Relaxed structures from a DFT study of the coincidence interface of Ru(0001) with Ti(0001)

They can include metastable forms and reference structures, such as a clean host or a free molecule. Learned potentials proposed many of the starting structures, and made any amorphous part.

A periodic cell (Ru95Ti52), relaxed in r2SCAN with the first 29 atoms held:
147
Lattice="10.8168 0 0 -5.4084 9.3676 0 -5.4084 3.1225 21.8611" pbc="T T T"
Ru 4.954 3.653 1.037
Ru 7.654 3.673 1.047
Ru 3.495 5.964 1.047
Ru -1.891 6.091 1.037
Ru 4.828 8.312 1.037
Ru -3.258 8.42 1.047
Ru 6.338 1.309 1.13
Ru 8.983 1.276 1.069
Ru 0.834 1.363 1.053
Ru 3.561 1.401 1.069
Ru -0.504 3.657 1.053
Ru 2.152 3.669 1.053
Ru 0.755 6.011 1.069
Ru 6.236 6.019 1.081
Ru 2.106 8.285 1.13
Ru -0.553 8.462 1.13
Ti -4.581 6.019 20.723
Ti 5.49 3.175 20.804
Ti -2.504 3.745 20.779
Ti 0.24 4.629 20.782
Ti 3.228 5.356 20.779
Ti -1.746 6.795 20.804
Ti 1.176 7.487 20.792
Ti -6.671 8.086 20.804
Ti -3.651 8.954 20.779
Ti -0.779 9.667 20.792
Ti -8.731 10.27 20.792
Ti -5.787 10.888 20.782
Ti -2.787 11.907 20.782
Ru -0.525 2.114 3.218
Ru 2.181 2.116 3.218
Ru 4.905 2.12 3.241
Ru 7.611 2.126 3.247
Ru 3.547 4.441 3.223
Ru -1.87 4.479 3.223
Ru 0.826 4.459 3.218
Ru 6.254 4.46 3.21
Ru -3.24 6.814 3.21
Ru -0.539 6.816 3.241
Ru 2.177 6.774 3.247
Ru 4.877 6.782 3.21
Ru -4.603 9.136 3.223
Ru 3.524 9.12 3.241
Ru -1.897 9.156 3.247
Ru 0.827 9.141 3.259
Ru 0.826 1.335 5.334
Ru 3.527 1.344 5.335
Ru 8.95 1.334 5.335
Ru -0.524 3.678 5.334
Ru 2.18 3.676 5.334
Ru 4.894 3.685 5.333
Ru 7.591 3.687 5.34
Ru -1.889 6.023 5.333
Ru 0.822 6.01 5.335
Ru 3.539 6.01 5.34
Ru 4.886 8.348 5.333
Ru -3.24 8.358 5.34
Ru 6.242 1.342 5.352
Ru 6.236 6.019 5.356
Ru -0.534 8.362 5.352
Ru 2.183 8.352 5.352
Ru -0.525 2.117 7.485
Ru 2.178 2.115 7.485
Ru 4.877 2.101 7.488
Ru 7.587 2.104 7.496
Ru -1.878 4.456 7.49
Ru 0.829 4.456 7.485
Ru 3.531 4.459 7.49
Ru 6.234 4.484 7.485
Ru -3.251 6.784 7.485
Ru -0.508 6.801 7.488
Ru 2.17 6.806 7.496
Ru 4.908 6.788 7.485
Ru -4.579 9.14 7.49
Ru -1.866 9.146 7.496
Ru 0.827 9.141 7.483
Ru 3.522 9.155 7.488
Ru -3.232 3.675 9.581
Ru -0.524 3.676 9.601
Ru 2.178 3.676 9.601
Ru 4.858 3.654 9.58
Ru -1.844 6.007 9.58
Ru 0.838 6.02 9.611
Ru 3.532 6.022 9.581
Ru -5.94 8.395 9.58
Ru -3.226 8.359 9.581
Ru -0.509 8.35 9.616
Ru 2.181 8.379 9.616
Ru -7.292 10.711 9.611
Ru -4.58 10.704 9.601
Ru -1.881 10.693 9.611
Ru 0.811 10.694 9.616
Ru 6.17 4.564 11.535
Ru -3.288 6.689 11.535
Ru -5.808 6.803 11.535
Ru -1.912 4.401 11.735
Ru 3.501 4.516 11.735
Ru -4.515 9.139 11.735
Ru -0.497 2.127 11.776
Ru 2.156 2.133 11.776
Ru 4.831 2.129 11.807
Ru 7.533 2.117 11.78
Ru 0.824 4.428 11.776
Ru -0.51 6.747 11.807
Ru 2.208 6.846 11.78
Ru -1.851 9.093 11.78
Ru 0.827 9.141 11.755
Ru -7.248 9.18 11.807
Ti -4.052 4.211 13.784
Ti 4.406 6.464 13.784
Ti -3.28 7.38 13.784
Ti -2.018 2.117 13.885
Ti 3.791 3.579 13.905
Ti -1.245 5.121 13.905
Ti 1.576 5.75 13.885
Ti -0.405 8.006 13.905
Ti 2.427 8.641 13.905
Ti -5.472 9.356 13.905
Ti -2.484 10.189 13.885
Ti 0.461 10.776 13.905
Ti 0.827 2.896 13.965
Ti -4.581 6.019 16.079
Ti 2.504 2.433 16.221
Ti 5.414 3.146 16.162
Ti -2.492 3.831 16.17
Ti 0.39 4.58 16.221
Ti 3.297 5.304 16.17
Ti -1.682 6.743 16.162
Ti 1.237 7.454 16.193
Ti -6.658 8.167 16.162
Ti -3.731 8.921 16.17
Ti -0.839 9.63 16.193
Ti 2.083 10.34 16.193
Ti -5.82 11.043 16.221
Ti -4.143 4.347 18.437
Ti -6.247 6.475 18.437
Ti -3.352 7.233 18.437
Ti 0.827 2.896 18.53
Ti 3.787 3.63 18.473
Ti -1.288 5.092 18.473
Ti 1.657 5.764 18.495
Ti -0.436 7.939 18.503
Ti 2.5 8.648 18.503
Ti -5.425 9.333 18.473
Ti -2.512 10.111 18.495
Ti 0.418 10.837 18.503
Ti -7.479 11.548 18.495

A periodic cell (Ru95Ti52), relaxed in r2SCAN with the first 29 atoms held:
147
Lattice="10.8168 0 0 -5.4084 9.3676 0 -5.4084 3.1225 21.8611" pbc="T T T"
Ru 4.954 3.652 1.037
Ru 7.654 3.672 1.047
Ru 3.495 5.963 1.047
Ru -1.891 6.09 1.037
Ru 4.828 8.311 1.037
Ru -3.258 8.419 1.047
Ru 6.338 1.308 1.13
Ru 8.983 1.275 1.069
Ru 0.834 1.362 1.053
Ru 3.561 1.401 1.069
Ru -0.504 3.656 1.053
Ru 2.152 3.668 1.053
Ru 0.755 6.01 1.069
Ru 6.236 6.018 1.081
Ru 2.106 8.284 1.13
Ru -0.553 8.461 1.13
Ti -4.581 6.018 20.723
Ti 5.49 3.174 20.804
Ti -2.504 3.744 20.779
Ti 0.239 4.628 20.782
Ti 3.228 5.356 20.779
Ti -1.746 6.794 20.804
Ti 1.175 7.486 20.792
Ti -6.671 8.085 20.804
Ti -3.651 8.953 20.779
Ti -0.779 9.666 20.792
Ti -8.731 10.269 20.792
Ti -5.787 10.888 20.782
Ti -2.787 11.906 20.782
Ru -0.524 2.112 3.229
Ru 2.183 2.116 3.218
Ru 4.906 2.117 3.242
Ru 7.614 2.126 3.245
Ru 3.546 4.439 3.211
Ru -1.866 4.478 3.208
Ru 0.828 4.459 3.218
Ru 6.257 4.456 3.207
Ru -3.235 6.815 3.21
Ru -0.535 6.817 3.242
Ru 2.179 6.774 3.249
Ru 4.876 6.785 3.209
Ru -4.602 9.137 3.209
Ru 3.525 9.121 3.24
Ru -1.895 9.155 3.248
Ru 0.829 9.141 3.263
Ru 0.83 1.334 5.336
Ru 3.529 1.343 5.338
Ru 8.952 1.333 5.34
Ru -0.521 3.676 5.332
Ru 2.183 3.674 5.346
Ru 4.89 3.681 5.331
Ru 7.601 3.683 5.345
Ru -1.879 6.019 5.33
Ru 0.826 6.011 5.339
Ru 3.538 6.008 5.339
Ru 6.24 6.019 5.341
Ru -3.238 8.364 5.336
Ru 4.89 8.358 5.342
Ru 6.245 1.342 5.355
Ru -0.531 8.362 5.357
Ru 2.187 8.351 5.357
Ru -0.519 2.116 7.494
Ru 2.179 2.112 7.501
Ru 4.877 2.107 7.49
Ru 7.592 2.111 7.498
Ru -1.861 4.448 7.493
Ru 0.829 4.455 7.492
Ru 3.525 4.459 7.492
Ru 6.237 4.451 7.474
Ru -3.212 6.799 7.477
Ru -0.506 6.794 7.498
Ru 2.184 6.806 7.5
Ru 4.888 6.814 7.481
Ru -1.871 9.139 7.502
Ru 0.835 9.143 7.494
Ru -4.57 9.153 7.501
Ru 3.538 9.157 7.501
Ru -1.858 1.382 9.628
Ru -0.511 3.643 9.606
Ru -3.24 3.672 9.596
Ru 2.181 3.686 9.622
Ru 4.865 3.665 9.571
Ru -4.571 6.021 9.568
Ru -1.844 6.003 9.576
Ru 0.867 6.027 9.611
Ru 3.553 6.044 9.589
Ru -3.209 8.334 9.598
Ru -0.512 8.342 9.615
Ru -5.918 8.396 9.603
Ru 2.197 8.377 9.617
Ru -4.612 10.719 9.632
Ru -1.874 10.675 9.606
Ru 0.808 10.704 9.608
Ru 2.174 2.122 11.741
Ru 6.128 4.483 11.681
Ru -3.157 6.643 11.721
Ru -5.829 6.883 11.72
Ru 0.827 9.142 11.733
Ru 4.794 2.121 11.785
Ru 7.495 2.134 11.784
Ru -1.856 4.321 11.753
Ru 0.817 4.433 11.788
Ru 3.506 4.523 11.756
Ru -0.478 6.739 11.772
Ru 2.265 6.876 11.803
Ru -4.478 9.145 11.775
Ru -1.846 9.065 11.795
Ru -7.218 9.243 11.779
Ti -2.059 2.148 13.775
Ti 0.791 2.873 13.767
Ti 3.762 3.56 13.906
Ti -4.038 4.296 13.897
Ti -1.284 5.174 13.885
Ti 1.556 5.745 13.863
Ti 4.407 6.375 13.909
Ti -3.401 7.382 13.903
Ti -0.451 8.017 13.892
Ti 2.423 8.635 13.869
Ti -5.53 9.296 13.884
Ti -2.52 10.183 13.888
Ti 0.447 10.796 13.891
Ti -5.85 11.062 16.108
Ti 2.438 2.43 16.192
Ti 5.377 3.143 16.175
Ti -2.496 3.81 16.184
Ti 0.376 4.551 16.194
Ti 3.266 5.293 16.212
Ti -4.594 6.016 16.161
Ti -1.694 6.742 16.18
Ti 1.217 7.453 16.169
Ti -6.679 8.164 16.181
Ti -3.754 8.936 16.213
Ti -0.86 9.636 16.179
Ti 2.088 10.348 16.156
Ti -4.151 4.326 18.45
Ti 0.807 2.883 18.496
Ti 3.767 3.622 18.472
Ti -1.299 5.087 18.466
Ti 1.625 5.763 18.49
Ti -6.27 6.483 18.456
Ti -3.351 7.244 18.458
Ti -0.444 7.944 18.501
Ti 2.479 8.641 18.498
Ti -5.441 9.354 18.46
Ti -2.505 10.127 18.499
Ti 0.421 10.833 18.498
Ti -7.473 11.531 18.478

A slab (Ru96Ti52), relaxed in r2SCAN with the first 29 atoms held:
148
Lattice="10.8168 0 0 -5.4084 9.3676 0 0 0 32.7676" pbc="T T F"
Ti 6.236 6.019 13.344
Ti 4.629 0.299 13.414
Ti 7.494 0.902 13.414
Ti -0.379 1.521 13.403
Ti 2.622 2.539 13.403
Ti 5.49 3.175 13.426
Ti 8.313 3.745 13.401
Ti 0.239 4.629 13.403
Ti 3.228 5.357 13.401
Ti -1.746 6.795 13.426
Ti 1.175 7.487 13.414
Ti 4.146 8.086 13.426
Ti -3.651 8.954 13.401
Ru 4.828 2.067 15.519
Ru 7.558 2.175 15.529
Ru 6.242 4.485 15.535
Ru -3.257 6.791 15.535
Ru -0.455 6.776 15.519
Ru 2.245 6.795 15.529
Ru 4.904 6.78 15.535
Ru -1.913 9.086 15.529
Ru 3.517 9.214 15.519
Ru 2.106 2.04 15.612
Ru -0.554 2.217 15.612
Ru 0.93 4.432 15.612
Ru 3.574 4.399 15.551
Ru -1.848 4.524 15.551
Ru -4.654 9.133 15.551
Ru 0.827 9.141 15.563
Ti -0.009 0.019 6.631
Ti 3.737 3.61 6.631
Ti 6.652 4.347 6.641
Ti -1.246 5.059 6.631
Ti 4.58 6.494 6.641
Ti -3.342 7.216 6.641
Ti 2.913 0.752 6.655
Ti 5.823 1.445 6.653
Ti 8.744 2.162 6.655
Ti 0.827 2.896 6.659
Ti 1.641 5.775 6.655
Ti -0.414 7.949 6.653
Ti 2.481 8.663 6.653
Ti 4.567 0.254 8.785
Ti 7.485 0.978 8.785
Ti -0.406 1.686 8.786
Ti 2.491 2.434 8.786
Ti 5.398 3.14 8.76
Ti 8.319 3.855 8.758
Ti 0.396 4.569 8.786
Ti 3.32 5.296 8.758
Ti 6.236 6.019 8.773
Ti -1.669 6.733 8.76
Ti 1.246 7.457 8.785
Ti 4.161 8.184 8.76
Ti -3.749 8.905 8.758
Ti 2.895 0.754 11.135
Ti 5.826 1.467 11.145
Ti 8.755 2.177 11.135
Ti 3.793 3.636 11.115
Ti 6.682 4.316 11.103
Ti -1.296 5.095 11.115
Ti 1.649 5.758 11.135
Ti 4.538 6.483 11.103
Ti -3.33 7.257 11.103
Ti -0.435 7.94 11.145
Ti 2.499 8.649 11.145
Ti 5.394 9.326 11.115
Ti 0.827 2.896 11.16
Ru 2.175 0.527 17.723
Ru 4.873 0.538 17.689
Ru 7.579 0.571 17.689
Ru 10.278 0.572 17.717
Ru 0.827 2.896 17.741
Ru 3.523 2.876 17.717
Ru 6.211 2.894 17.69
Ru 8.918 2.914 17.723
Ru -0.503 5.241 17.717
Ru 2.205 5.249 17.723
Ru 4.884 5.236 17.701
Ru 7.589 5.24 17.701
Ru -1.863 7.561 17.69
Ru 0.846 7.579 17.689
Ru 3.541 7.602 17.69
Ru 6.234 7.581 17.701
Ru -0.537 2.12 19.82
Ru 2.182 2.103 19.82
Ru 4.884 2.107 19.802
Ru 7.576 2.121 19.807
Ru -1.878 4.468 19.812
Ru 0.837 4.466 19.82
Ru 3.541 4.453 19.812
Ru 6.236 4.457 19.807
Ru -3.229 6.8 19.807
Ru -0.518 6.805 19.802
Ru 2.189 6.807 19.807
Ru 4.883 6.799 19.807
Ru -4.59 9.136 19.812
Ru -1.876 9.129 19.807
Ru 0.827 9.141 19.805
Ru 3.523 9.145 19.802
Ru 2.179 0.552 21.966
Ru 4.882 0.552 21.959
Ru 7.586 0.557 21.959
Ru 10.292 0.555 21.966
Ru 0.827 2.896 21.961
Ru 3.531 2.896 21.966
Ru 6.232 2.898 21.966
Ru 8.938 2.898 21.966
Ru -0.524 5.238 21.966
Ru 2.182 5.239 21.966
Ru 4.884 5.24 21.967
Ru 7.586 5.238 21.967
Ru -1.877 7.576 21.966
Ru 0.83 7.58 21.959
Ru 3.535 7.582 21.966
Ru 6.237 7.579 21.967
Ru -0.526 2.116 24.107
Ru 2.18 2.115 24.107
Ru 4.884 2.114 24.103
Ru 7.587 2.116 24.104
Ru -1.876 4.459 24.107
Ru 0.828 4.458 24.107
Ru 3.532 4.456 24.107
Ru 6.236 4.458 24.108
Ru -3.229 6.8 24.108
Ru -0.524 6.801 24.103
Ru 2.18 6.8 24.104
Ru 4.883 6.799 24.108
Ru -4.583 9.142 24.107
Ru -1.876 9.14 24.104
Ru 0.827 9.141 24.103
Ru 3.53 9.142 24.103
Ru 0.827 2.896 26.15
Ru 2.178 0.554 26.152
Ru 4.885 0.554 26.151
Ru 7.587 0.553 26.151
Ru 10.29 0.555 26.152
Ru 3.532 2.895 26.152
Ru 6.238 2.895 26.152
Ru 8.94 2.897 26.152
Ru -0.524 5.239 26.152
Ru 2.18 5.237 26.152
Ru 4.884 5.238 26.152
Ru 7.588 5.239 26.152
Ru -1.877 7.583 26.152
Ru 0.827 7.582 26.151
Ru 3.529 7.579 26.152
Ru 6.235 7.58 26.152

A slab (Ru96Ti52, net moment 14.4 μB), relaxed in r2SCAN with the first 29 atoms held:
148
Lattice="10.8168 0 0 -5.4084 9.3676 0 0 0 32.7676" pbc="T T F"
Ti 6.235 6.019 13.344
Ti 4.628 0.299 13.414
Ti 7.493 0.902 13.414
Ti -0.38 1.521 13.403
Ti 2.621 2.539 13.403
Ti 5.489 3.175 13.426
Ti 8.312 3.745 13.401
Ti 0.238 4.629 13.403
Ti 3.227 5.357 13.401
Ti -1.747 6.795 13.426
Ti 1.174 7.487 13.414
Ti 4.145 8.086 13.426
Ti -3.652 8.955 13.401
Ru 4.827 2.067 15.519
Ru 7.557 2.175 15.529
Ru 6.241 4.485 15.535
Ru -3.258 6.792 15.535
Ru -0.456 6.776 15.519
Ru 2.244 6.795 15.529
Ru 4.903 6.78 15.535
Ru -1.915 9.086 15.529
Ru 3.516 9.214 15.519
Ru 2.105 2.04 15.612
Ru -0.555 2.217 15.612
Ru 0.929 4.432 15.612
Ru 3.573 4.399 15.551
Ru -1.849 4.524 15.551
Ru -4.655 9.133 15.551
Ru 0.826 9.141 15.563
Ti -0.005 0.02 6.591
Ti 2.911 0.747 6.608
Ti 5.825 1.452 6.607
Ti 8.739 2.165 6.608
Ti 0.826 2.896 6.604
Ti 3.733 3.615 6.591
Ti 6.652 4.337 6.592
Ti -1.25 5.055 6.591
Ti 1.645 5.777 6.608
Ti 4.57 6.498 6.592
Ti -3.335 7.221 6.592
Ti -0.422 7.948 6.607
Ti 2.484 8.657 6.607
Ti 4.568 0.255 8.774
Ti 7.484 0.977 8.774
Ti -0.406 1.693 8.776
Ti 2.485 2.431 8.776
Ti 5.395 3.14 8.755
Ti 8.313 3.855 8.755
Ti 0.4 4.566 8.776
Ti 3.321 5.301 8.755
Ti 6.235 6.019 8.754
Ti -1.669 6.731 8.755
Ti 1.243 7.458 8.774
Ti 4.161 8.186 8.755
Ti -3.747 8.901 8.755
Ti 2.897 0.754 11.138
Ti 5.827 1.467 11.147
Ti 8.752 2.174 11.138
Ti 3.791 3.635 11.116
Ti 6.679 4.32 11.105
Ti -1.296 5.094 11.116
Ti 1.646 5.761 11.138
Ti 4.542 6.483 11.105
Ti -3.333 7.253 11.105
Ti -0.436 7.942 11.147
Ti 2.496 8.648 11.147
Ti 5.392 9.327 11.116
Ti 0.826 2.896 11.162
Ru 2.174 0.527 17.722
Ru 4.872 0.539 17.689
Ru 7.578 0.571 17.689
Ru 10.277 0.572 17.717
Ru 0.826 2.896 17.741
Ru 3.522 2.876 17.717
Ru 6.21 2.894 17.691
Ru 8.917 2.914 17.722
Ru -0.504 5.241 17.717
Ru 2.204 5.249 17.722
Ru 4.883 5.236 17.701
Ru 7.588 5.24 17.701
Ru -1.864 7.561 17.691
Ru 0.845 7.579 17.689
Ru 3.54 7.602 17.691
Ru 6.233 7.581 17.701
Ru -0.538 2.12 19.82
Ru 2.181 2.104 19.82
Ru 4.883 2.107 19.802
Ru 7.575 2.121 19.806
Ru -1.879 4.468 19.812
Ru 0.835 4.466 19.82
Ru 3.54 4.453 19.812
Ru 6.235 4.457 19.807
Ru -3.23 6.8 19.807
Ru -0.519 6.805 19.802
Ru 2.188 6.807 19.806
Ru 4.882 6.8 19.807
Ru -4.591 9.136 19.812
Ru -1.877 9.129 19.806
Ru 0.826 9.141 19.805
Ru 3.522 9.145 19.802
Ru 2.178 0.552 21.966
Ru 4.881 0.552 21.959
Ru 7.585 0.557 21.959
Ru 10.29 0.555 21.966
Ru 0.826 2.896 21.96
Ru 3.53 2.896 21.966
Ru 6.231 2.898 21.966
Ru 8.937 2.898 21.966
Ru -0.525 5.238 21.966
Ru 2.181 5.239 21.966
Ru 4.883 5.24 21.967
Ru 7.585 5.238 21.967
Ru -1.878 7.577 21.966
Ru 0.829 7.581 21.959
Ru 3.534 7.582 21.966
Ru 6.236 7.579 21.967
Ru -0.526 2.116 24.106
Ru 2.178 2.115 24.106
Ru 4.883 2.114 24.102
Ru 7.585 2.116 24.103
Ru -1.877 4.459 24.108
Ru 0.827 4.458 24.106
Ru 3.531 4.456 24.108
Ru 6.235 4.457 24.108
Ru -3.23 6.8 24.108
Ru -0.525 6.801 24.102
Ru 2.179 6.801 24.103
Ru 4.882 6.8 24.108
Ru -4.584 9.141 24.108
Ru -1.877 9.14 24.103
Ru 0.826 9.141 24.104
Ru 3.529 9.141 24.102
Ru 2.177 0.554 26.151
Ru 4.885 0.553 26.15
Ru 7.585 0.553 26.15
Ru 10.29 0.554 26.152
Ru 0.826 2.896 26.15
Ru 3.531 2.896 26.152
Ru 6.237 2.895 26.153
Ru 8.939 2.898 26.151
Ru -0.526 5.239 26.152
Ru 2.18 5.237 26.151
Ru 4.882 5.236 26.152
Ru 7.588 5.239 26.152
Ru -1.878 7.582 26.153
Ru 0.826 7.583 26.15
Ru 3.528 7.579 26.153
Ru 6.233 7.581 26.152

A slab (Ru96Ti52), relaxed in r2SCAN with the first 29 atoms held:
148
Lattice="10.8168 0 0 -5.4084 9.3676 0 0 0 32.7856" pbc="T T F"
Ti 6.236 6.018 15.531
Ti 4.629 0.298 15.6
Ti 7.494 0.901 15.6
Ti -0.379 1.52 15.59
Ti 2.622 2.538 15.59
Ti 5.49 3.174 15.612
Ti 8.313 3.744 15.587
Ti 0.239 4.628 15.59
Ti 3.228 5.356 15.587
Ti -1.746 6.794 15.612
Ti 1.175 7.486 15.6
Ti 4.146 8.085 15.612
Ti -3.651 8.953 15.587
Ru 4.828 2.066 17.706
Ru 7.558 2.174 17.716
Ru 3.575 4.398 17.738
Ru -1.848 4.523 17.738
Ru 6.243 4.484 17.722
Ru -3.257 6.791 17.722
Ru -0.455 6.775 17.706
Ru 2.245 6.794 17.716
Ru 4.904 6.779 17.722
Ru -4.653 9.132 17.738
Ru -1.913 9.085 17.716
Ru 0.827 9.14 17.75
Ru 3.517 9.213 17.706
Ru 2.106 2.039 17.799
Ru -0.553 2.216 17.799
Ru 0.93 4.431 17.799
Ru 6.635 4.332 5.872
Ru 7.826 1.98 6.578
Ru 5.192 2.096 6.614
Ru -1.514 4.202 6.607
Ru 4.006 4.485 6.577
Ru -2.732 6.539 6.565
Ru 5.422 6.712 6.605
Ru -0.128 1.938 6.769
Ru 2.537 2.032 6.766
Ru 1.252 4.344 6.837
Ru -0.069 6.628 6.792
Ru 2.601 6.754 6.785
Ru -4.119 9.043 6.755
Ru -1.476 8.989 6.835
Ru 1.159 9.001 6.795
Ru 3.915 9.041 6.832
Ti 6.643 4.339 7.992
Ti -3.345 7.289 8.55
Ti 5.937 1.418 8.613
Ti 8.786 2.143 8.563
Ti 3.673 3.575 8.561
Ti -1.287 5.187 8.596
Ti 4.472 6.411 8.6
Ti 2.955 0.786 8.671
Ti 0.747 2.916 8.677
Ti 1.622 5.795 8.723
Ti -0.397 7.966 8.736
Ti 2.484 8.623 8.729
Ti 5.413 9.305 8.662
Ti 5.407 3.173 10.946
Ti 8.288 3.836 10.946
Ti 6.269 5.999 10.938
Ti 3.318 5.28 11.037
Ti -1.689 6.754 11.033
Ti 4.177 8.148 11.045
Ti 4.579 0.295 11.062
Ti 7.496 0.979 11.05
Ti -0.426 1.677 11.081
Ti 2.479 2.441 11.079
Ti 0.368 4.564 11.065
Ti 1.241 7.457 11.065
Ti -3.736 8.901 11.059
Ti 6.672 4.33 13.193
Ti 4.577 6.48 13.248
Ti 2.888 0.74 13.304
Ti 5.813 1.488 13.292
Ti 8.745 2.209 13.283
Ti 0.836 2.898 13.33
Ti 3.808 3.616 13.265
Ti -1.306 5.07 13.256
Ti 1.645 5.76 13.31
Ti -3.363 7.232 13.256
Ti -0.437 7.946 13.321
Ti 2.5 8.649 13.322
Ti 5.384 9.343 13.289
Ru 2.175 0.527 19.914
Ru 4.874 0.538 19.876
Ru 7.579 0.569 19.876
Ru 10.277 0.57 19.908
Ru 0.827 2.895 19.93
Ru 3.525 2.875 19.908
Ru 6.213 2.892 19.879
Ru 8.919 2.912 19.914
Ru -0.504 5.241 19.908
Ru 2.204 5.247 19.914
Ru 4.883 5.235 19.891
Ru 7.59 5.238 19.891
Ru -1.862 7.561 19.88
Ru 0.846 7.578 19.876
Ru 3.54 7.6 19.879
Ru 6.234 7.581 19.89
Ru -0.536 2.119 22.026
Ru 2.181 2.103 22.026
Ru 4.884 2.106 22.006
Ru 7.575 2.121 22.011
Ru -1.877 4.467 22.015
Ru 0.837 4.464 22.026
Ru 3.541 4.451 22.014
Ru 6.235 4.456 22.009
Ru -3.228 6.798 22.01
Ru -0.517 6.803 22.006
Ru 2.191 6.806 22.011
Ru 4.883 6.799 22.009
Ru -4.59 9.135 22.014
Ru -1.876 9.126 22.011
Ru 0.827 9.14 22.009
Ru 3.524 9.144 22.006
Ru 2.177 0.548 24.159
Ru 4.88 0.55 24.151
Ru 7.586 0.558 24.151
Ru 10.291 0.556 24.159
Ru 0.827 2.895 24.155
Ru 3.53 2.893 24.159
Ru 6.231 2.898 24.159
Ru 8.936 2.9 24.159
Ru -0.522 5.237 24.16
Ru 2.185 5.238 24.159
Ru 4.885 5.238 24.159
Ru 7.587 5.238 24.159
Ru -1.877 7.574 24.159
Ru 0.832 7.578 24.15
Ru 3.536 7.582 24.16
Ru 6.235 7.578 24.159
Ru -0.526 2.117 26.212
Ru 2.178 2.113 26.212
Ru 4.885 2.111 26.207
Ru 7.584 2.115 26.208
Ru -1.875 4.459 26.211
Ru 0.829 4.456 26.212
Ru 3.532 4.453 26.211
Ru 6.239 4.456 26.213
Ru -3.23 6.802 26.213
Ru -0.523 6.801 26.207
Ru 2.182 6.801 26.208
Ru 4.881 6.796 26.213
Ru -4.584 9.141 26.211
Ru -1.876 9.137 26.208
Ru 0.827 9.14 26.207
Ru 3.528 9.141 26.207
